Relaxed structures: Pm-3m CsBr(110) on P63/mmc MoTe2(0001)

5 cells of CsBr(110) on 12 of MoTe2(0001), with [1-12] along [11-20]; the film is strained by +1.7% and −0.4% in the plane and −0.4% along its normal. The learned potential PET-MAD placed the film on the substrate, for up to three pairs of terminations. DFT then relaxed up to 6 Å on each side of the interface, with the rest of the substrate held and the rest of the film rigid, and the same atoms of each slab alone.

The strained slab of Pm-3m CsBr(110) alone (30 Br and 30 Cs atoms), relaxed in r2SCAN+rVV10:
60
Lattice="-10.6375 0 0 3.5458 -12.2831 0 0 0 28.8" pbc="T T F"
Br -5.317 -7.58 6.845
Br -5.321 -0.215 6.846
Cs -5.317 -11.262 6.866
Br 1.773 -10.043 6.857
Cs -1.762 -8.81 6.874
Cs 1.776 -6.352 6.886
Br -1.768 -5.129 6.862
Cs -5.316 -3.893 6.865
Br -8.864 -2.671 6.857
Cs -1.769 -1.441 6.89
Cs 0 -11.273 9.882
Br -3.546 -10.045 9.862
Cs -7.086 -8.811 9.877
Br 0.001 -7.59 9.874
Cs -3.546 -6.361 9.878
Br -7.09 -5.13 9.868
Cs 0.004 -3.899 9.878
Br -3.547 -2.675 9.869
Cs -7.089 -1.442 9.882
Br 0.002 -0.213 9.87
Cs -5.321 -11.274 12.913
Br 1.771 -10.045 12.913
Cs -1.775 -8.817 12.913
Br -5.321 -7.589 12.913
Cs 1.771 -6.361 12.913
Br -1.775 -5.132 12.913
Cs -5.321 -3.904 12.913
Br -8.867 -2.675 12.913
Cs -1.775 -1.447 12.913
Br -5.321 -0.219 12.913
Cs -0.002 -11.274 15.923
Br -3.548 -10.045 15.923
Cs -7.094 -8.817 15.923
Br -0.002 -7.589 15.923
Cs -3.548 -6.361 15.923
Br -7.094 -5.132 15.923
Cs -0.002 -3.904 15.923
Br -3.548 -2.675 15.923
Cs -7.094 -1.447 15.923
Br -0.002 -0.219 15.923
Cs -5.309 -11.265 18.942
Br 1.762 -10.049 18.947
Cs -1.764 -8.809 18.942
Br -5.33 -7.593 18.947
Cs 1.782 -6.352 18.942
Br -1.784 -5.136 18.947
Cs -5.309 -3.895 18.942
Br -8.876 -2.679 18.947
Cs -1.764 -1.439 18.942
Br -5.33 -0.223 18.947
Cs -0.002 -11.273 21.941
Cs -7.094 -8.816 21.941
Cs -3.548 -6.36 21.941
Cs -0.002 -3.903 21.941
Cs -7.094 -1.447 21.941
Br -3.548 -10.048 21.955
Br -0.002 -7.591 21.955
Br -7.093 -5.135 21.955
Br -3.548 -2.678 21.955
Br -0.002 -0.221 21.955
